Relaxed structures: P63/mmc V2AlC(0001) on P63/mmc LiO(11-20)

11 cells of V2AlC(0001) on 2 of LiO(11-20), with [5-4-10] along [0001]; the film is strained by +4.8% and −1.9% in the plane and −0.8% along its normal. The learned potential PET-MAD placed the film on the substrate, for up to three pairs of terminations. DFT then relaxed up to 6 Å on each side of the interface, with the rest of the substrate held and the rest of the film rigid, and the same atoms of each slab alone.

The interface (22 Al, 22 C, 88 Li, 88 O and 44 V atoms), relaxed in r2SCAN+rVV10:
264
Lattice="0 7.5624 0 -10.7403 0 0 0 0 43.2" pbc="T T F"
O -9.163 1.129 7.227
O -3.793 1.129 7.227
Li -7.5 1.89 7.175
Li -2.13 1.89 7.175
O -9.161 2.653 7.221
O -3.791 2.653 7.221
O -6.938 4.911 7.223
O -1.567 4.911 7.223
Li -8.604 5.669 7.176
Li -3.233 5.669 7.176
O -6.941 6.433 7.218
O -1.571 6.433 7.218
Li -5.371 0.001 7.384
Li -0.001 0.001 7.384
Li -10.738 3.781 7.386
Li -5.368 3.781 7.386
Li -8.059 0.004 8.691
Li -2.689 0.004 8.691
O -6.377 1.132 8.662
O -1.006 1.132 8.662
O -6.374 2.649 8.662
O -1.004 2.649 8.662
Li -8.053 3.78 8.694
Li -2.683 3.78 8.694
O -9.728 4.912 8.66
O -4.358 4.912 8.66
O -9.732 6.43 8.661
O -4.362 6.43 8.661
Li -9.923 1.892 8.764
Li -4.553 1.892 8.764
Li -6.184 5.673 8.763
Li -0.813 5.673 8.763
Li -5.374 0.002 10.326
Li -0.003 0.002 10.326
O -8.984 1.125 10.282
O -3.614 1.125 10.282
Li -7.198 1.89 10.263
Li -1.828 1.89 10.263
O -8.982 2.655 10.281
O -3.612 2.655 10.281
Li -5.371 3.781 10.326
Li -0.001 3.781 10.326
O -7.123 4.906 10.28
O -1.753 4.906 10.28
Li -8.912 5.672 10.263
Li -3.542 5.672 10.263
O -7.125 6.437 10.281
O -1.755 6.437 10.281
Li -8.055 0 11.81
Li -2.685 0 11.81
O -6.265 1.121 11.81
O -0.895 1.121 11.81
Li -9.845 1.891 11.81
Li -4.475 1.891 11.81
O -6.265 2.66 11.81
O -0.895 2.66 11.81
Li -8.055 3.781 11.81
Li -2.685 3.781 11.81
O -9.845 4.902 11.81
O -4.475 4.902 11.81
Li -6.265 5.672 11.81
Li -0.895 5.672 11.81
O -9.845 6.441 11.81
O -4.475 6.441 11.81
Li -5.37 0 13.361
Li 0 0 13.361
O -8.95 1.121 13.361
O -3.58 1.121 13.361
Li -7.16 1.891 13.361
Li -1.79 1.891 13.361
O -8.95 2.66 13.361
O -3.58 2.66 13.361
Li -5.37 3.781 13.361
Li 0 3.781 13.361
O -7.16 4.902 13.361
O -1.79 4.902 13.361
Li -8.95 5.672 13.361
Li -3.58 5.672 13.361
O -7.16 6.441 13.361
O -1.79 6.441 13.361
Li -8.055 0 14.911
Li -2.685 0 14.911
O -6.265 1.121 14.911
O -0.895 1.121 14.911
Li -9.845 1.891 14.911
Li -4.475 1.891 14.911
O -6.265 2.66 14.911
O -0.895 2.66 14.911
Li -8.055 3.781 14.911
Li -2.685 3.781 14.911
O -9.845 4.902 14.911
O -4.475 4.902 14.911
Li -6.265 5.672 14.911
Li -0.895 5.672 14.911
O -9.845 6.441 14.911
O -4.475 6.441 14.911
Li -5.37 0 16.461
Li 0 0 16.461
O -8.95 1.121 16.461
O -3.58 1.121 16.461
Li -7.16 1.891 16.461
Li -1.79 1.891 16.461
O -8.95 2.66 16.461
O -3.58 2.66 16.461
Li -5.37 3.781 16.461
Li 0 3.781 16.461
O -7.16 4.902 16.461
O -1.79 4.902 16.461
Li -8.95 5.672 16.461
Li -3.58 5.672 16.461
O -7.16 6.441 16.461
O -1.79 6.441 16.461
Li -8.055 0 18.011
Li -2.685 0 18.011
O -6.265 1.121 18.011
O -0.895 1.121 18.011
Li -9.845 1.891 18.011
Li -4.475 1.891 18.011
O -6.265 2.66 18.011
O -0.895 2.66 18.011
Li -8.055 3.781 18.011
Li -2.685 3.781 18.011
O -9.845 4.902 18.011
O -4.475 4.902 18.011
Li -6.265 5.672 18.011
Li -0.895 5.672 18.011
O -9.845 6.441 18.011
O -4.475 6.441 18.011
Li -5.391 0.058 19.424
O -7.257 6.44 19.441
O -1.797 6.419 19.371
O -3.559 1.118 19.506
O -3.611 2.642 19.495
O -1.793 4.905 19.495
Li -10.732 7.51 19.476
Li -1.807 2.009 19.633
O -7.131 4.938 19.594
Li -8.97 5.579 19.631
Li -3.546 5.706 19.605
O -8.873 1.053 19.681
Li -7.123 2.123 19.684
O -9.026 2.567 19.695
Li -10.648 3.819 19.712
Li -5.395 3.8 19.668
Li -2.319 0.025 20.89
Li -7.577 0.113 20.86
Li -4.797 1.75 20.905
Li -2.761 3.801 20.906
Li -0.74 5.752 20.864
Li -6.037 5.937 20.929
Li -10.197 1.545 21.138
Li -8.08 3.846 21.094
O -6.287 2.953 21.191
O -9.799 4.879 21.175
O -4.358 4.976 21.205
O -5.794 0.189 21.326
O -1.039 2.819 21.334
O -0.363 7.511 21.439
O -3.304 5.974 21.626
O -2.25 2.021 21.787
Li -9.982 6.334 22.379
Li -5.51 4.045 22.492
Li -6.387 1.597 22.568
Li -10.547 3.834 22.594
Li -4.586 7.136 22.608
Li -1.231 0.753 22.848
Li -2.323 5.517 23.12
Li -3.188 2.648 23.201
O -0.601 5.016 24.035
O -7.396 0.887 24.108
O -4.448 1.567 24.067
O -9.409 2.97 24.088
O -6.388 3.668 24.128
O -3.428 4.277 24.107
O -5.415 6.36 24.143
O -2.47 7.129 24.09
V -5.75 0.422 25.248
V -7.727 2.54 25.21
V -6.637 5.24 25.249
V -2.869 1.05 25.311
V -10.55 1.907 25.286
V -4.778 3.158 25.285
V -1.867 3.922 25.315
V -9.75 4.562 25.251
V -3.832 5.921 25.299
V -0.906 6.613 25.277
V -8.569 7.412 25.254
C -9.966 6.214 26.347
C -1.178 0.698 26.375
C -9.007 1.374 26.383
C -6.09 2.059 26.409
C -3.141 2.729 26.422
C -0.207 3.439 26.407
C -8.044 4.15 26.362
C -5.12 4.796 26.434
C -2.155 5.497 26.426
C -7.063 6.877 26.39
C -4.119 7.554 26.437
V -10.304 0.232 27.423
V -7.361 0.951 27.448
V -1.516 2.296 27.439
V -8.354 5.745 27.409
V -4.465 1.616 27.472
V -9.294 3.005 27.457
V -6.419 3.672 27.451
V -3.478 4.359 27.474
V -0.508 5.063 27.473
V -5.427 6.436 27.461
V -2.482 7.104 27.48
Al -5.743 0.508 29.622
Al -2.814 1.195 29.622
Al -10.625 1.883 29.622
Al -7.696 2.571 29.622
Al -4.767 3.258 29.622
Al -1.838 3.945 29.622
Al -9.649 4.633 29.622
Al -6.72 5.32 29.622
Al -3.791 6.008 29.622
Al -0.861 6.695 29.622
Al -8.672 7.383 29.622
V -10.308 0.255 31.761
V -7.379 0.942 31.761
V -4.45 1.629 31.761
V -1.52 2.317 31.761
V -9.332 3.004 31.761
V -6.403 3.692 31.761
V -3.473 4.379 31.761
V -0.544 5.067 31.761
V -8.355 5.755 31.761
V -5.426 6.442 31.761
V -2.497 7.129 31.761
C -4.122 0.018 32.875
C -1.193 0.706 32.875
C -9.004 1.393 32.875
C -6.075 2.081 32.875
C -3.146 2.768 32.875
C -0.217 3.455 32.875
C -8.028 4.143 32.875
C -5.099 4.83 32.875
C -2.17 5.518 32.875
C -9.981 6.205 32.875
C -7.051 6.893 32.875
V -5.748 0.466 33.981
V -2.819 1.153 33.981
V -10.63 1.841 33.981
V -7.701 2.528 33.981
V -4.772 3.216 33.981
V -1.843 3.903 33.981
V -9.654 4.591 33.981
V -6.724 5.278 33.981
V -3.795 5.966 33.981
V -0.866 6.653 33.981
V -8.677 7.34 33.981
Al -10.302 0.221 36.173
Al -7.373 0.908 36.173
Al -4.444 1.596 36.173
Al -1.515 2.283 36.173
Al -9.326 2.971 36.173
Al -6.397 3.658 36.173
Al -3.467 4.346 36.173
Al -0.538 5.033 36.173
Al -8.349 5.721 36.173
Al -5.42 6.408 36.173
Al -2.491 7.096 36.173

The strained slab of P63/mmc V2AlC(0001) alone (22 Al, 22 C and 44 V atoms), relaxed in r2SCAN+rVV10:
88
Lattice="0 7.5624 0 -10.7403 0 0 0 0 24" pbc="T T F"
V -5.871 0.249 6.56
V -2.941 0.937 6.56
V -0.012 1.625 6.56
V -7.824 2.312 6.56
V -4.894 2.999 6.56
V -1.965 3.687 6.56
V -9.776 4.374 6.56
V -6.847 5.062 6.561
V -3.918 5.749 6.56
V -0.989 6.437 6.56
V -8.8 7.124 6.56
C -1.31 0.498 7.588
C -9.121 1.185 7.588
C -6.192 1.873 7.588
C -3.263 2.56 7.588
C -0.334 3.247 7.588
C -8.145 3.935 7.588
C -5.215 4.623 7.588
C -2.286 5.31 7.588
C -10.098 5.997 7.588
C -7.168 6.685 7.588
C -4.239 7.373 7.588
V -10.419 0.05 8.727
V -7.49 0.737 8.727
V -4.561 1.425 8.727
V -1.632 2.112 8.727
V -9.443 2.8 8.727
V -6.514 3.487 8.727
V -3.585 4.175 8.727
V -0.655 4.862 8.727
V -8.467 5.55 8.727
V -5.537 6.237 8.727
V -2.608 6.925 8.727
Al -5.86 0.325 10.874
Al -2.931 1.012 10.874
Al -0.001 1.7 10.874
Al -7.813 2.387 10.874
Al -4.883 3.075 10.874
Al -1.954 3.762 10.874
Al -9.765 4.45 10.874
Al -6.836 5.137 10.874
Al -3.907 5.825 10.874
Al -0.978 6.512 10.874
Al -8.789 7.2 10.874
V -10.425 0.071 13.014
V -7.495 0.759 13.014
V -4.566 1.446 13.014
V -1.637 2.134 13.014
V -9.448 2.821 13.014
V -6.519 3.509 13.014
V -3.59 4.196 13.014
V -0.661 4.884 13.014
V -8.472 5.571 13.014
V -5.543 6.259 13.014
V -2.613 6.946 13.014
C -1.31 0.522 14.127
C -9.121 1.21 14.127
C -6.191 1.897 14.127
C -3.262 2.585 14.127
C -0.333 3.272 14.127
C -8.144 3.96 14.127
C -5.215 4.647 14.127
C -2.286 5.335 14.127
C -10.097 6.022 14.127
C -7.168 6.71 14.127
C -4.239 7.397 14.127
V -5.864 0.282 15.233
V -2.935 0.97 15.233
V -0.006 1.657 15.233
V -7.817 2.345 15.233
V -4.888 3.032 15.233
V -1.959 3.72 15.233
V -9.77 4.407 15.233
V -6.841 5.095 15.233
V -3.912 5.782 15.233
V -0.983 6.47 15.233
V -8.794 7.157 15.233
Al -10.418 0.037 17.425
Al -7.489 0.725 17.425
Al -4.56 1.412 17.425
Al -1.631 2.1 17.425
Al -9.442 2.788 17.425
Al -6.513 3.475 17.425
Al -3.584 4.162 17.425
Al -0.655 4.85 17.425
Al -8.466 5.537 17.425
Al -5.537 6.225 17.425
Al -2.607 6.912 17.425
